Relaxed crystal structures

LaRhO3 (Pnma), relaxed in HSE06:
{"group": "Pbnm", "cell": {"a": 5.5, "b": 5.71, "c": 7.87}, "sites": [["La", "4c", 0.985, 0.0594, 0.25], ["Rh", "4b", 0.5, 0, 0], ["O", "4c", 0.0951, 0.4747, 0.25], ["O", "8d", 0.6976, 0.2982, 0.0492]]}

La2PdO4 (I4/mmm), relaxed in HSE06:
{"group": "I4/mmm", "cell": {"a": 4.045, "c": 12.601}, "sites": [["La", "4e", 0, 0, 0.3489], ["Pd", "2a", 0, 0, 0], ["O", "4c", 0, 0.5, 0], ["O", "4d", 0, 0.5, 0.25]]}

LaRhO3 (R-3c), no spin, relaxed in HSE06:
{"group": "R-3c", "cell": {"a": 5.703, "c": 13.022}, "sites": [["La", "6a", 0, 0, 0.25], ["Rh", "6b", 0, 0, 0], ["O", "18e", 0.5891, 0, 0.25]]}

LaRhO3 (Pbcm), relaxed in HSE06:
{"group": "Pbcm", "cell": {"a": 5.639, "b": 5.524, "c": 15.768}, "sites": [["La", "4c", 0.2463, 0.75, 0], ["La", "4d", 0.259, 0.8205, 0.25], ["Rh", "8e", 0.2498, 0.2699, 0.125], ["O", "4c", 0.3407, 0.25, 0], ["O", "4d", 0.156, 0.2624, 0.25], ["O", "8e", 0.5458, 0.0676, 0.1492], ["O", "8e", 0.9592, 0.4775, 0.1006]]}

La2PdO4 (I41/acd), relaxed in HSE06:
{"group": "I4_1/acd", "origin": 2, "cell": {"a": 5.709, "c": 25.719}, "sites": [["La", "16d", 0, 0.25, 0.5484], ["Pd", "8a", 0, 0.25, 0.375], ["O", "16e", 0.2422, 0, 0.25], ["O", "16f", 0.2034, 0.4534, 0.125]]}

BiRhO3 (Pnma), relaxed in HSE06:
{"group": "Pbnm", "cell": {"a": 5.346, "b": 5.802, "c": 7.732}, "sites": [["Bi", "4c", 0.9859, 0.0613, 0.25], ["Rh", "4b", 0.5, 0, 0], ["O", "4c", 0.1162, 0.4627, 0.25], ["O", "8d", 0.6744, 0.3127, 0.0431]]}

BiRhO3 (Cmcm), relaxed in HSE06:
{"group": "Cmcm", "cell": {"a": 3.251, "b": 9.949, "c": 7.459}, "sites": [["Bi", "4c", 0, 0.2646, 0.25], ["Rh", "4a", 0, 0, 0], ["O", "4c", 0, 0.9208, 0.25], ["O", "8f", 0, 0.3724, 0.5285]]}

LaRhO3 (Cmcm), relaxed in HSE06:
{"group": "Cmcm", "cell": {"a": 3.285, "b": 9.749, "c": 7.598}, "sites": [["La", "4c", 0, 0.2481, 0.25], ["Rh", "4a", 0, 0, 0], ["O", "4c", 0, 0.9243, 0.25], ["O", "8f", 0, 0.3722, 0.5469]]}

BiRhO3 (Pnma), relaxed in HSE06:
{"group": "Pnma", "cell": {"a": 7.285, "b": 3.242, "c": 10.633}, "sites": [["Rh", "4c", 0.1681, 0.25, 0.0469], ["Bi", "4c", 0.5219, 0.75, 0.1735], ["O", "4c", 1.0115, 0.75, 0.1004], ["O", "4c", 0.3334, 0.75, 0.0004], ["O", "4c", 0.326, 0.25, 0.2025]]}

BiRhO3 (R-3), relaxed in HSE06:
{"group": "R-3", "cell": {"a": 5.213, "c": 21.447}, "sites": [["Bi", "6c", 0, 0, 0.4042], ["Rh", "6c", 0, 0, 0.1666], ["O", "18f", 0.3331, 0.024, 0.219]]}
